Relaxed structures from a DFT study of In on P's site at the P core of the perfect 60° dislocation in InP (F-43m)

They can include metastable forms and reference structures, such as a clean host or a free molecule. Learned potentials proposed many of the starting structures, and made any amorphous part.

The defect in the dipole's cell (In289P287), relaxed in r2SCAN:
576
Lattice="19.6787 -20.5315 -0.9592 23.5939 20.5315 0.4259 0 0 16.707" pbc="T T T"
P 25.774 -0.492 -0.316
P 23.936 -3.855 -0.051
In 19.052 -2.978 -0.061
P 16.71 -3.882 0.042
In 26.35 -3.006 -0.038
P 21.711 -7.259 0.13
In 24.117 -6.415 0.101
P 31.571 -3.572 0.102
P 21.516 -17.532 0.207
In 23.975 -16.659 0.203
P 24.138 -14.093 0.226
In 26.585 -13.263 0.237
P 26.636 -10.676 0.206
In 21.778 -9.818 0.203
In 29.068 -9.812 0.242
P 29.087 -7.199 0.152
In 16.906 -6.418 0.207
In 31.51 -6.228 0.21
P 11.416 -0.633 0.237
In 16.809 -16.667 0.263
P 16.95 -14.116 0.332
In 19.346 -13.236 0.26
P 19.378 -10.682 0.261
In 14.623 -9.844 0.388
P 14.549 -7.316 0.405
In 34.191 -2.885 0.417
P 12.243 -10.707 0.514
In 12.059 -3.085 0.453
In 9.822 -6.614 0.634
P 42.135 -0.459 0.578
In 37.461 0.471 0.611
P 34.996 -0.407 0.698
P 7.407 -7.331 0.752
P 9.799 -4.127 0.798
P 38 2.984 0.764
In 5.352 -2.933 0.925
In 33.455 4.066 0.933
In 35.859 7.31 0.88
P 33.444 6.572 0.986
P 6.036 -0.448 1.137
In 1.316 0.468 1.1
P 31.101 3.175 1.055
In 31.012 10.685 1.079
In 8.57 0.385 1.161
P 9.215 2.897 1.196
In 28.66 7.35 1.158
P 28.615 9.874 1.163
In 11.798 3.603 1.285
P 11.776 6.25 1.268
P 26.312 6.419 1.286
In 14.19 7.206 1.339
P 14.203 9.824 1.284
In 23.882 10.692 1.255
P 23.945 13.25 1.33
P 16.72 13.261 1.344
In 26.339 14.152 1.28
In 26.451 3.874 1.35
P 19.118 6.389 1.4
In 21.523 7.247 1.391
P 21.487 9.811 1.357
In 16.638 10.674 1.365
In 19.165 14.104 1.37
P 19.393 16.67 1.436
P 26.539 16.701 1.385
In 21.854 17.554 1.429
P 14.925 -0.554 1.47
P 16.861 2.954 1.454
P 24.112 2.957 1.481
In 19.267 3.823 1.486
In 17.267 0.403 1.639
P 22.165 -0.468 1.733
P 29.329 -0.427 1.714
In 24.527 0.423 1.723
P 20.283 -3.851 2.048
In 22.666 -2.995 2.011
In 31.427 0.854 2.024
P 27.686 -3.818 2.081
In 15.501 -3.003 2.111
In 30.121 -2.9 2.129
P 25.373 -7.25 2.201
In 20.487 -6.402 2.211
In 27.797 -6.393 2.223
P 17.936 -17.555 2.342
In 20.357 -16.653 2.299
P 20.523 -14.096 2.343
In 22.942 -13.233 2.314
P 22.987 -10.669 2.295
P 30.286 -10.727 2.338
In 25.408 -9.823 2.284
P 18.108 -7.274 2.296
P 32.727 -7.164 2.321
In 15.806 -13.227 2.432
In 18.187 -9.82 2.352
P 15.803 -10.69 2.468
In 13.362 -6.475 2.507
In 35.194 -6.385 2.466
P 13.221 -3.956 2.52
P 35.384 -3.802 2.509
In 37.89 -2.949 2.549
In 11.062 -9.903 2.62
P 11.015 -7.398 2.703
P 38.556 -0.451 2.687
In 41.012 0.452 2.666
In 34.051 0.689 2.829
In 6.287 -6.439 2.86
In 8.774 -3.171 2.914
In 36.95 3.937 2.869
P 6.373 -3.905 2.993
P 34.56 3.171 3.004
P 37.011 6.461 2.957
In 32.264 7.373 3.091
P 32.236 9.885 3.139
P 2.444 -0.424 3.185
In 4.916 0.465 3.221
P 5.482 2.994 3.249
In 29.925 4.04 3.155
P 29.876 6.548 3.227
P 9.525 -0.73 3.281
In 7.994 3.796 3.28
P 8.111 6.381 3.289
In 10.577 7.183 3.346
P 25.083 9.825 3.323
In 27.456 10.728 3.268
In 13.562 0.26 3.435
P 13.144 2.842 3.396
P 27.658 2.997 3.437
P 15.46 6.372 3.443
In 25.119 7.273 3.382
In 13.015 10.742 3.362
In 20.287 10.676 3.436
P 27.483 13.265 3.353
In 22.78 14.122 3.429
In 15.561 3.783 3.512
P 22.738 6.4 3.486
In 17.883 7.234 3.483
P 17.87 9.814 3.455
P 20.361 13.245 3.454
P 23.005 16.679 3.51
In 25.429 17.594 3.485
P 20.522 2.966 3.593
In 22.901 3.841 3.556
P 18.546 -0.457 3.771
P 25.771 -0.493 3.832
In 20.92 0.421 3.787
In 28.083 0.487 3.762
P 23.935 -3.855 4.125
In 19.053 -2.975 4.116
In 26.349 -3.007 4.129
P 16.711 -3.879 4.219
P 21.71 -7.259 4.305
P 29.093 -7.197 4.327
In 24.116 -6.415 4.277
P 31.576 -3.57 4.279
P 21.518 -17.524 4.382
In 16.809 -16.671 4.443
In 23.978 -16.656 4.378
P 24.141 -14.089 4.402
In 26.588 -13.26 4.411
In 19.345 -13.238 4.437
P 19.375 -10.683 4.437
P 26.643 -10.673 4.377
In 21.775 -9.819 4.38
In 29.079 -9.81 4.408
In 16.906 -6.416 4.385
In 31.517 -6.227 4.385
P 11.421 -0.627 4.413
P 16.949 -14.119 4.51
In 14.622 -9.842 4.57
P 14.549 -7.314 4.584
In 12.064 -3.079 4.63
In 34.199 -2.886 4.592
P 12.241 -10.703 4.703
P 42.135 -0.44 4.75
In 9.83 -6.609 4.81
In 37.47 0.453 4.791
P 7.417 -7.329 4.928
P 35.002 -0.41 4.874
P 38.002 2.972 4.942
P 9.804 -4.123 4.974
In 5.358 -2.928 5.1
In 33.449 4.07 5.115
In 35.856 7.314 5.06
P 31.093 3.183 5.239
P 33.441 6.576 5.169
In 31.058 10.688 5.246
P 6.04 -0.444 5.314
In 8.575 0.389 5.338
In 1.317 0.479 5.273
In 28.671 7.34 5.331
P 28.674 9.865 5.313
P 9.22 2.902 5.373
P 11.79 6.258 5.446
In 23.906 10.698 5.408
In 11.804 3.61 5.463
In 26.459 3.856 5.519
P 26.328 6.399 5.454
In 14.209 7.213 5.522
P 14.237 9.831 5.467
P 21.509 9.822 5.519
P 16.725 13.267 5.518
P 23.956 13.256 5.506
In 19.14 14.177 5.494
In 26.352 14.156 5.454
P 14.925 -0.554 5.647
P 24.129 2.913 5.626
P 16.865 2.957 5.633
P 19.126 6.389 5.58
In 21.529 7.243 5.59
In 16.684 10.676 5.556
P 19.385 16.724 5.592
P 26.545 16.706 5.562
In 21.856 17.578 5.596
In 19.274 3.819 5.668
In 17.266 0.404 5.816
P 22.164 -0.477 5.908
P 29.325 -0.424 5.893
In 24.537 0.389 5.886
P 20.281 -3.857 6.224
In 22.663 -3.002 6.188
In 31.425 0.859 6.195
P 27.684 -3.814 6.255
In 15.501 -3.003 6.29
In 30.121 -2.898 6.305
P 25.375 -7.25 6.376
In 20.487 -6.406 6.388
In 27.798 -6.39 6.397
P 17.937 -17.56 6.522
In 20.358 -16.655 6.478
P 20.524 -14.098 6.52
In 22.942 -13.233 6.49
P 22.99 -10.668 6.469
P 30.28 -10.727 6.507
In 18.188 -9.822 6.53
In 25.413 -9.823 6.457
P 18.107 -7.277 6.473
P 32.732 -7.162 6.495
In 15.805 -13.229 6.609
P 15.805 -10.693 6.647
In 35.202 -6.38 6.645
In 13.36 -6.475 6.686
P 13.22 -3.955 6.698
P 35.388 -3.801 6.688
In 37.9 -2.97 6.747
In 11.049 -9.903 6.81
P 11.013 -7.397 6.883
P 38.562 -0.466 6.873
In 41.015 0.444 6.851
In 6.294 -6.432 7.034
In 34.048 0.686 7.003
In 36.95 3.932 7.044
In 8.777 -3.168 7.09
P 37.011 6.457 7.133
P 6.376 -3.9 7.17
P 34.559 3.167 7.18
In 29.916 4.045 7.341
In 32.259 7.378 7.273
P 32.218 9.89 7.343
P 2.447 -0.407 7.359
In 4.92 0.47 7.396
P 5.483 2.998 7.425
P 29.87 6.554 7.414
P 25.204 9.782 7.395
In 27.547 10.734 7.413
P 9.525 -0.727 7.458
In 7.995 3.797 7.456
P 8.11 6.382 7.463
In 10.576 7.184 7.519
In 13.005 10.743 7.526
In 20.351 10.925 7.518
P 27.491 13.268 7.529
In 13.562 0.263 7.61
P 13.15 2.849 7.573
P 27.648 3.003 7.626
P 22.763 6.304 7.634
P 15.489 6.389 7.626
In 25.12 7.228 7.551
P 20.35 13.433 7.6
In 22.807 14.181 7.592
In 15.568 3.792 7.691
In 22.921 3.767 7.704
In 17.93 7.242 7.68
P 17.969 9.841 7.658
P 23.013 16.725 7.681
In 25.438 17.617 7.656
P 20.521 2.946 7.771
P 18.54 -0.47 7.946
In 28.08 0.493 7.943
P 25.769 -0.492 8.015
In 20.915 0.405 7.963
P 23.936 -3.857 8.301
In 19.051 -2.986 8.293
In 26.349 -3.005 8.307
P 16.709 -3.886 8.396
P 21.712 -7.261 8.482
P 29.092 -7.197 8.502
In 24.118 -6.416 8.453
P 31.575 -3.571 8.456
P 21.517 -17.528 8.561
In 16.81 -16.673 8.62
In 23.977 -16.657 8.556
P 24.14 -14.09 8.578
In 26.587 -13.261 8.587
In 19.346 -13.239 8.614
P 19.378 -10.684 8.613
P 26.643 -10.674 8.552
In 21.778 -9.82 8.556
In 29.078 -9.81 8.581
In 16.905 -6.423 8.562
In 31.517 -6.228 8.559
P 11.421 -0.625 8.59
P 16.95 -14.12 8.686
In 14.621 -9.846 8.747
P 14.548 -7.318 8.76
In 12.061 -3.079 8.808
In 34.2 -2.889 8.771
P 12.242 -10.708 8.881
P 42.136 -0.452 8.935
In 9.822 -6.611 8.989
P 34.999 -0.411 9.05
In 37.469 0.452 8.968
P 7.406 -7.33 9.108
P 38.003 2.97 9.118
P 9.8 -4.124 9.152
In 35.856 7.309 9.236
In 5.365 -2.92 9.278
In 33.45 4.067 9.29
P 33.441 6.573 9.345
P 31.094 3.18 9.416
In 24.034 10.76 9.374
P 6.042 -0.438 9.491
In 8.576 0.388 9.518
In 1.317 0.473 9.456
P 9.217 2.901 9.55
In 28.657 7.349 9.513
P 28.612 9.874 9.54
In 31.013 10.686 9.45
In 11.8 3.606 9.639
P 11.781 6.253 9.619
P 14.211 9.826 9.622
In 26.364 14.186 9.628
In 26.445 3.865 9.711
P 26.312 6.412 9.652
In 14.197 7.208 9.69
In 16.65 10.676 9.706
P 16.722 13.263 9.697
P 23.965 13.293 9.668
P 26.55 16.728 9.734
P 14.914 -0.569 9.823
P 16.844 2.929 9.81
P 24.116 2.92 9.831
In 19.254 3.785 9.845
P 19.139 6.344 9.772
In 21.631 7.032 9.823
In 21.483 9.718 9.805
In 19.154 14.131 9.758
P 19.391 16.691 9.795
In 21.855 17.563 9.79
In 17.257 0.381 9.992
P 22.164 -0.481 10.086
P 29.323 -0.424 10.072
In 24.534 0.396 10.071
P 20.281 -3.86 10.402
P 27.683 -3.815 10.432
In 22.664 -3.004 10.364
In 31.422 0.857 10.377
In 15.497 -3.016 10.466
In 30.12 -2.899 10.481
P 22.991 -10.669 10.646
In 25.413 -9.824 10.633
P 25.375 -7.251 10.553
In 20.487 -6.409 10.564
In 27.798 -6.391 10.573
P 17.937 -17.561 10.699
In 20.358 -16.656 10.655
P 20.524 -14.099 10.697
In 22.943 -13.234 10.667
P 30.275 -10.73 10.682
In 18.189 -9.824 10.706
P 18.107 -7.28 10.65
P 32.726 -7.165 10.672
In 15.806 -13.231 10.785
P 15.806 -10.694 10.823
In 35.196 -6.388 10.825
In 13.356 -6.482 10.862
P 13.215 -3.963 10.874
P 35.387 -3.806 10.866
In 37.899 -2.968 10.929
In 11.045 -9.906 10.984
In 41.014 0.444 11.03
P 11.008 -7.4 11.059
P 38.56 -0.464 11.051
In 6.272 -6.448 11.214
In 34.048 0.685 11.179
In 36.951 3.93 11.22
P 6.365 -3.912 11.347
In 8.767 -3.178 11.27
P 37.012 6.455 11.309
P 34.56 3.166 11.355
In 32.256 7.373 11.449
P 2.441 -0.427 11.539
In 29.916 4.046 11.515
P 32.214 9.885 11.518
P 9.519 -0.736 11.636
In 4.912 0.464 11.575
P 5.479 2.993 11.602
In 7.99 3.794 11.633
P 8.106 6.379 11.64
P 29.866 6.554 11.589
P 24.955 9.836 11.63
In 27.376 10.717 11.614
In 10.572 7.18 11.694
In 25.092 7.274 11.733
In 13.001 10.74 11.699
P 27.462 13.256 11.706
In 13.553 0.248 11.787
P 13.133 2.83 11.751
P 27.649 3.004 11.805
P 15.447 6.355 11.796
In 17.874 7.217 11.832
In 22.752 14.097 11.786
In 25.421 17.59 11.839
In 15.548 3.769 11.866
P 22.785 6.244 11.928
P 17.703 9.792 11.869
In 20.063 10.701 11.876
P 20.317 13.27 11.852
P 23 16.661 11.861
P 20.515 2.932 11.951
In 22.925 3.721 11.955
P 18.535 -0.478 12.124
In 20.909 0.393 12.142
In 28.077 0.492 12.122
P 25.766 -0.491 12.199
P 23.935 -3.858 12.479
In 19.048 -2.991 12.47
In 26.348 -3.004 12.485
In 24.118 -6.417 12.63
P 16.706 -3.891 12.573
P 31.574 -3.572 12.633
P 21.516 -17.532 12.738
In 23.975 -16.659 12.733
P 26.641 -10.676 12.729
In 21.779 -9.821 12.733
P 21.712 -7.262 12.659
P 29.089 -7.198 12.68
In 16.904 -6.426 12.738
In 31.514 -6.23 12.737
In 16.81 -16.673 12.797
P 24.138 -14.092 12.755
In 26.585 -13.262 12.764
In 19.347 -13.239 12.791
P 19.38 -10.685 12.79
In 29.076 -9.812 12.759
P 11.414 -0.637 12.77
P 16.951 -14.12 12.863
In 14.62 -9.847 12.922
P 14.546 -7.32 12.936
In 34.198 -2.889 12.946
In 12.056 -3.089 12.985
P 12.24 -10.708 13.054
P 42.135 -0.461 13.109
In 37.468 0.452 13.147
In 9.816 -6.618 13.164
P 35 -0.412 13.226
P 7.399 -7.333 13.284
P 9.795 -4.131 13.329
P 38.003 2.97 13.295
In 35.855 7.31 13.41
In 5.348 -2.936 13.454
In 33.45 4.066 13.465
P 33.441 6.571 13.52
In 1.315 0.469 13.631
P 31.094 3.181 13.59
In 30.987 10.684 13.607
P 6.032 -0.451 13.668
In 8.564 0.382 13.692
P 9.209 2.894 13.727
In 28.657 7.349 13.691
P 28.579 9.874 13.688
In 11.791 3.597 13.816
P 11.767 6.244 13.798
P 26.309 6.426 13.818
P 14.139 9.815 13.833
In 23.823 10.692 13.779
In 26.33 14.149 13.81
In 26.448 3.878 13.884
P 19.109 6.377 13.934
In 14.18 7.198 13.868
In 21.508 7.248 13.916
P 21.428 9.815 13.89
In 16.551 10.678 13.942
P 23.936 13.246 13.861
P 16.705 13.262 13.885
In 19.142 14.14 13.929
P 26.534 16.698 13.914
P 14.919 -0.561 14
P 16.857 2.946 13.984
In 19.267 3.811 14.014
P 19.384 16.696 13.981
In 21.854 17.551 13.959
P 24.137 2.9 14.053
P 29.323 -0.425 14.248
In 17.261 0.396 14.169
P 22.166 -0.481 14.265
In 24.542 0.381 14.272
In 22.662 -3.004 14.542
In 31.423 0.858 14.55
P 20.28 -3.859 14.579
P 27.681 -3.814 14.611
In 15.498 -3.009 14.642
P 25.374 -7.251 14.731
In 20.487 -6.408 14.741
In 30.118 -2.9 14.658
In 20.357 -16.657 14.832
In 22.942 -13.234 14.845
P 22.991 -10.669 14.824
In 25.414 -9.824 14.812
P 18.107 -7.278 14.827
In 27.797 -6.391 14.751
P 17.937 -17.563 14.876
P 20.524 -14.1 14.874
P 30.25 -10.734 14.873
In 18.19 -9.823 14.882
P 32.718 -7.165 14.855
In 15.806 -13.228 14.96
P 15.808 -10.692 14.997
In 13.357 -6.481 15.037
In 35.186 -6.38 15.006
P 35.382 -3.8 15.047
P 13.217 -3.962 15.051
In 37.895 -2.963 15.111
In 11.037 -9.906 15.153
P 11.008 -7.401 15.234
P 38.557 -0.461 15.233
In 41.014 0.44 15.204
In 6.275 -6.442 15.392
In 8.768 -3.175 15.446
In 34.047 0.684 15.354
In 36.95 3.936 15.392
P 6.366 -3.908 15.524
P 34.562 3.165 15.53
P 37.012 6.459 15.483
In 32.259 7.376 15.623
P 2.441 -0.429 15.715
In 29.921 4.047 15.691
P 32.203 9.888 15.677
P 9.521 -0.734 15.811
In 4.911 0.461 15.751
P 5.477 2.99 15.779
In 7.988 3.792 15.811
P 8.101 6.376 15.819
P 29.87 6.555 15.764
In 27.424 10.723 15.801
P 13.139 2.836 15.926
In 10.566 7.177 15.874
In 25.107 7.277 15.911
P 25.044 9.829 15.853
In 12.965 10.742 15.904
P 27.47 13.261 15.884
In 13.558 0.254 15.965
P 27.653 3.008 15.977
In 15.556 3.777 16.04
P 15.449 6.365 15.972
P 22.731 6.391 16.009
In 17.87 7.232 16.01
P 17.842 9.81 15.989
In 20.265 10.665 15.991
P 20.349 13.236 15.989
In 22.766 14.115 15.96
P 23 16.672 16.04
In 25.423 17.589 16.016
P 20.519 2.959 16.124
In 22.896 3.835 16.09
P 18.545 -0.462 16.3
In 20.919 0.416 16.314
In 28.082 0.497 16.297
